Relaxed point defects in BaKSiTe3 (C2/m)

Each is one defect in a periodic cell, named by the atoms that it adds and removes. Nearby atoms may have rearranged, and its site needn't be the most stable one. Unless it was free, the lattice is the bulk crystal's, which may come from another functional.

Te in place of one Si atom (Ba8K8Si7Te25, charge -1, atomic moments summing to 0.5 μB), relaxed in r2SCAN:
48
Lattice="-6.9147 -6.9295 8.7751 -6.9147 6.9295 8.7751 -9.6062 -6.9295 -8.7732" pbc="T T T"
Te -10.075 -7.418 -7.359
K -10.981 -4.392 -4.45
Te -10.014 -6.897 -2.106
Te -9.419 -2.06 -2.094
Te -13.548 -9.047 -2.022
Te -13.657 -4.933 -2.047
Si -12.383 -6.951 -1.224
Ba -8.17 -4.634 -0.077
Ba -12.259 -2.396 -0.088
Ba -16.472 -9.209 0.006
Ba -16.44 -4.496 0.104
Ba -4.026 -2.127 0.136
Si -12.321 -6.952 1.148
Si -8.261 -0.016 1.167
Te -11.111 -9.014 1.974
Te -14.69 -6.943 2.008
Te -11.009 -4.955 1.964
Te -7.057 -2.079 1.997
Te -10.631 -0.065 2.024
Te -15.249 -11.625 2.065
Te -14.719 -2.335 2.142
Te -3.208 0.359 2.336
K -13.725 -9.443 4.345
K -17.827 -2.451 4.324
K -9.676 2.457 4.331
K -13.681 -4.576 4.418
K -5.526 -4.437 4.416
K -9.663 -2.478 4.392
Te -8.23 4.81 6.608
Te -12.328 -1.866 6.694
Te -8.628 0.051 6.747
Te -21.184 -6.998 6.827
Te -12.783 -6.951 6.755
Te -16.43 -4.891 6.774
Te -8.198 -4.897 6.798
Te -12.155 2.218 6.814
Si -15.17 -6.93 7.572
Si -11.008 0.105 7.584
Ba -11.145 -4.475 8.708
Ba -15.204 -2.259 8.722
Ba -19.364 -4.707 8.852
Si -10.996 0.063 9.954
Te -14.027 -4.835 10.729
Te -9.786 -1.989 10.762
Te -13.379 0.013 10.799
Te -9.788 2.11 10.832
K -12.409 -2.57 13.115
Si -13.989 -0.098 16.336

Te in place of one Si atom (Ba8K8Si7Te25, charge -3, atomic moments summing to 0.5 μB), loosely relaxed in r2SCAN:
48
Lattice="-6.9147 -6.9295 8.7751 -6.9147 6.9295 8.7751 -9.6062 -6.9295 -8.7732" pbc="T T T"
K -10.908 -4.693 -4.652
Te -9.986 -6.926 -2.115
Te -9.473 -2.045 -2.083
Te -13.504 -9.018 -2.003
Te -13.551 -4.859 -2.001
Si -12.348 -6.926 -1.203
Ba -8.212 -4.646 -0.132
Ba -16.362 -9.256 0.094
Ba -16.404 -4.278 0.093
Ba -12.377 -2.298 0.081
Ba -4.013 -2.207 0.1
Te -1.221 -0.378 1.077
Si -12.286 -6.907 1.161
Si -8.291 -0.002 1.166
Te -7.147 -2.118 1.936
Te -11.002 -8.933 1.956
Te -14.661 -6.822 1.96
Te -10.95 -4.921 1.966
Te -10.635 -0.024 2.083
Te -15.004 -11.402 2.209
Te -14.801 -2.317 2.271
Te -3.741 0.003 2.803
K -17.761 -2.326 4.15
K -9.726 2.442 4.323
K -13.652 -9.24 4.363
K -13.597 -4.537 4.444
K -5.445 -4.351 4.374
K -9.674 -2.484 4.384
Te -8.274 4.82 6.336
Te -8.194 -4.776 6.589
Te -16.429 -4.879 6.737
Te -21.245 -6.967 6.809
Te -8.564 0.046 6.762
Te -12.196 2.044 6.794
Te -12.786 -6.898 6.852
Te -12.133 -2.118 6.873
Si -7.233 -6.989 7.417
Si -15.218 -6.924 7.576
Si -10.937 -0.002 7.594
Ba -15.134 -2.276 8.663
Ba -10.87 -4.775 8.948
Ba -19.4 -4.675 8.925
Si -10.949 0.002 9.954
Te -14.058 -4.818 10.708
Te -9.712 -2.026 10.81
Te -13.342 0.015 10.775
Te -9.735 2.051 10.792
K -12.337 -2.597 13.094

Te in place of one Si atom (Ba8K8Si7Te25, charge -5, atomic moments summing to 0.5 μB), relaxed in r2SCAN:
48
Lattice="-6.9147 -6.9295 8.7751 -6.9147 6.9295 8.7751 -9.6062 -6.9295 -8.7732" pbc="T T T"
K -10.842 -4.495 -4.458
Te -13.645 -9.026 -1.969
Te -10.034 -6.929 -2.019
Te -13.587 -4.878 -1.956
Te -9.532 -2.065 -1.903
Si -12.421 -6.957 -1.167
Ba -8.275 -4.619 0.017
Ba -16.505 -4.815 0.096
Ba -12.957 -2.047 0.105
Ba -3.767 -2.022 0.076
Ba -16.387 -9.898 0.196
Si -12.361 -6.95 1.188
Si -8.309 -0.03 1.245
Te -11.227 -4.798 1.896
Te -10.998 -8.924 1.98
Te -14.714 -7.128 1.997
Te -7.027 -2.072 1.996
Te -10.684 -0.041 2.098
Te -15.381 -2.694 2.313
Te -3.072 0.29 2.339
Te -14.677 -11.376 2.826
K -18.067 -2.163 4.207
K -13.799 -4.657 4.396
K -5.597 -4.469 4.396
K -9.748 -2.51 4.353
K -9.689 2.46 4.453
K -13.464 -9.068 4.645
Te -20.418 -7.128 5.965
Te -8.469 -4.833 6.426
Te -7.934 4.601 6.636
Te -12.388 -1.91 6.731
Te -16.471 -4.894 6.799
Te -8.674 -0.142 6.777
Te -12.18 2.203 6.94
Te -12.832 -6.807 6.975
Si -11.033 0.043 7.605
Si -15.275 -6.931 7.667
Ba -15.208 -2.325 8.697
Ba -10.971 -4.532 8.779
Ba -19.49 -4.75 8.864
Te -22.518 -6.316 9.064
Si -11.014 0.022 9.967
Te -14.094 -4.828 10.763
Te -9.715 -1.994 10.754
Te -13.411 -0.083 10.782
Te -9.871 2.111 10.793
K -12.308 -2.807 13.043
Si -13.43 -0.028 15.46

One interstitial K atom (Ba18K19Si18Te54, charge +1), relaxed in r2SCAN:
109
Lattice="-2.7845 13.8589 8.7746 5.476 -13.8589 8.7737 15.1751 6.9295 -8.776" pbc="T T T"
Si 15.18 6.93 -7.589
Te 12.812 6.925 -6.734
K 13.784 4.411 -4.39
K 13.782 9.445 -4.394
Te 10.621 -0.005 -2.06
Te 15.313 -2.066 -2.003
Te 15.276 2.037 -2.02
Te 7.034 2.052 -2.007
Te 11.174 4.875 -1.985
Te 14.756 6.934 -2.048
Te 11.173 8.988 -1.978
Si 8.252 -0.002 -1.187
Si 16.514 0.001 -1.187
Si 12.39 6.931 -1.19
Ba 16.533 4.629 -0.052
Ba 16.511 -4.631 0.042
Ba 12.381 -2.296 -0.012
Ba 4.135 2.279 -0.004
Ba 12.38 2.254 -0.014
Ba 8.257 4.649 0.001
Ba 8.254 9.199 0.006
Ba 12.39 11.588 0.004
Ba 12.393 16.128 -0.005
Si 8.271 -0.003 1.182
Si 16.53 0.003 1.181
Si 4.141 6.93 1.185
Si 12.383 6.925 1.182
Si 8.271 13.847 1.196
Te 13.62 -4.881 2.004
Te 1.219 -2.057 1.975
Te 9.495 -2.054 1.997
Te 17.767 -2.035 2.011
Te 14.155 -0.026 2.033
Te 1.22 2.057 1.98
Te 9.494 2.052 1.997
Te 17.732 2.069 1.999
Te 5.357 4.875 2.006
Te 13.627 4.862 2.005
Te 5.357 8.984 2.006
Te 13.625 8.988 2.016
Te 9.49 11.79 2.005
Te 14.16 13.887 2.036
Te 9.51 15.891 2.013
Te 5.903 0.001 2.051
Te 1.772 6.934 2.059
Te 10.039 6.924 2.08
Te 5.903 13.85 2.058
K 11.004 -9.434 4.395
K 2.745 -4.395 4.382
K 10.988 -4.421 4.382
K 6.884 -2.505 4.388
K 15.126 -2.528 4.391
K 15.126 2.351 4.386
K 6.863 2.501 4.379
K 10.958 4.348 4.386
K 2.739 4.424 4.387
K 15.149 6.927 4.374
K 2.748 9.441 4.385
K 10.952 9.495 4.398
K 6.86 11.341 4.387
K 15.137 11.511 4.388
K 6.868 16.361 4.382
Te 3.715 -6.898 6.74
Te 11.967 -6.93 6.723
Te 7.824 0.002 6.747
Te 16.099 -0.027 6.737
Te 3.706 6.935 6.712
Te 12.007 6.923 6.712
Te 8.375 -8.981 6.775
Te 8.375 -4.875 6.771
Te 4.251 -2.054 6.766
Te 12.507 -2.061 6.776
Te 4.246 2.054 6.764
Te 12.518 2.05 6.778
Te 0.103 4.892 6.764
Te 8.4 4.859 6.767
Te 16.633 4.871 6.756
Te 0.118 8.994 6.773
Te 8.384 8.964 6.762
Te 16.636 8.999 6.765
Te 4.25 11.804 6.764
Si 9.598 -6.925 7.589
Si 5.452 0.002 7.597
Si 13.725 -0.014 7.601
Si 1.34 6.938 7.58
Si 9.609 6.918 7.573
Ba 1.36 2.304 8.733
Ba 5.487 -9.181 8.783
Ba 5.491 -4.633 8.785
Ba 9.608 -2.285 8.773
Ba 9.603 2.263 8.788
Ba 13.725 4.62 8.815
Ba 5.483 4.663 8.756
Ba 5.476 9.213 8.772
Ba 1.356 11.588 8.767
Si 1.36 6.943 9.948
Si 9.633 6.923 9.947
Si 5.477 0.007 9.972
Te 6.703 -2.036 10.789
Te 3.079 -0.005 10.832
Te 6.682 2.068 10.776
Te 2.567 4.878 10.768
Te 10.838 4.869 10.777
Te 7.262 6.923 10.8
Te 2.578 8.99 10.775
K 4.137 -2.575 13.156
K 4.13 2.578 13.159
Te 5.045 0.004 15.467
Si 2.702 0.004 16.365

K in place of one Ba atom (Ba17K19Si18Te54, charge -1), relaxed in r2SCAN:
108
Lattice="-2.7845 13.8589 8.7746 5.476 -13.8589 8.7737 15.1751 6.9295 -8.776" pbc="T T T"
Si 15.188 6.928 -7.596
Te 12.809 6.906 -6.723
K 13.788 4.414 -4.383
K 13.787 9.451 -4.43
Te 10.611 0.002 -2.05
Te 15.268 -2.045 -2.009
Te 7.005 2.043 -1.992
Te 15.254 2.065 -1.994
Te 11.154 4.878 -2.004
Te 14.752 6.927 -2.045
Te 11.17 8.985 -2.002
Si 8.241 0.002 -1.182
Si 16.512 0.011 -1.195
Si 12.382 6.927 -1.183
Ba 16.602 -4.597 -0.005
Ba 12.4 -2.284 0.001
Ba 4.046 2.322 0
Ba 12.379 2.288 0.002
Ba 8.25 4.635 -0.002
Ba 16.538 4.635 -0.004
Ba 8.27 9.212 -0.001
Ba 12.391 11.573 -0.001
Ba 12.389 16.111 0.004
Si 8.26 0.001 1.188
Si 16.522 -0.015 1.184
Si 4.141 6.924 1.186
Si 12.398 6.926 1.187
Si 8.261 13.857 1.189
Te 13.645 -4.88 1.986
Te 1.211 -2.09 1.988
Te 9.481 -2.059 1.998
Te 17.742 -2.031 2.027
Te 5.891 0.015 2.046
Te 14.136 0.011 2.043
Te 1.218 2.025 2.018
Te 9.49 2.05 2.012
Te 17.732 2.056 2.007
Te 5.385 4.872 2.009
Te 13.624 4.877 2.005
Te 5.392 8.981 1.999
Te 13.617 8.983 2.002
Te 9.488 11.806 2.007
Te 9.475 15.913 2.006
Te 1.799 6.904 2.071
Te 10.028 6.927 2.056
Te 14.164 13.844 2.053
Te 5.89 13.852 2.054
K 11.015 -9.44 4.393
K 2.715 -4.409 4.39
K 11.012 -4.429 4.376
K 6.867 -2.52 4.394
K 15.133 -2.504 4.375
K 6.857 2.505 4.38
K 15.125 2.498 4.384
K 2.723 4.395 4.354
K 11.009 4.431 4.392
K 2.743 9.416 4.369
K 11.009 9.453 4.395
K 6.864 11.338 4.388
K 15.147 11.348 4.421
K 6.852 16.371 4.39
Te 8.411 -8.972 6.725
Te 3.673 -6.918 6.684
Te 12.005 -6.915 6.722
Te 7.84 -0.004 6.728
Te 16.084 -0.012 6.726
Te 3.712 6.909 6.732
Te 11.976 6.95 6.725
Te 16.615 8.927 6.714
Te 8.402 -4.877 6.767
Te 4.283 -2.105 6.805
Te 12.497 -2.059 6.776
Te 4.243 2.028 6.778
Te 12.5 2.052 6.776
Te 16.651 4.819 6.775
Te 0.121 4.864 6.781
Te 8.383 4.872 6.775
Te 0.125 8.978 6.781
Te 8.374 8.983 6.771
Te 4.246 11.798 6.776
Si 9.618 -6.95 7.58
Si 5.469 -0.027 7.597
Si 13.716 -0.006 7.593
Si 1.34 6.921 7.594
Si 9.608 6.932 7.584
K 5.473 -9.24 8.738
Ba 5.479 -4.795 8.778
Ba 9.588 -2.303 8.785
Ba 1.346 2.266 8.783
Ba 9.608 2.272 8.777
Ba 5.479 4.628 8.784
Ba 13.746 4.663 8.757
Ba 5.472 9.208 8.773
Ba 1.338 11.593 8.782
Si 5.484 -0.027 9.965
Si 1.357 6.925 9.962
Si 9.63 6.932 9.952
Te 6.676 -2.104 10.758
Te 3.116 -0.003 10.836
Te 6.712 2.026 10.787
Te 2.577 4.87 10.777
Te 10.843 4.869 10.765
Te 7.258 6.926 10.815
Te 2.575 8.982 10.775
K 4.077 -2.54 13.155
K 4.085 2.519 13.209
Te 5.047 -0.028 15.492
Si 2.662 -0.01 16.35
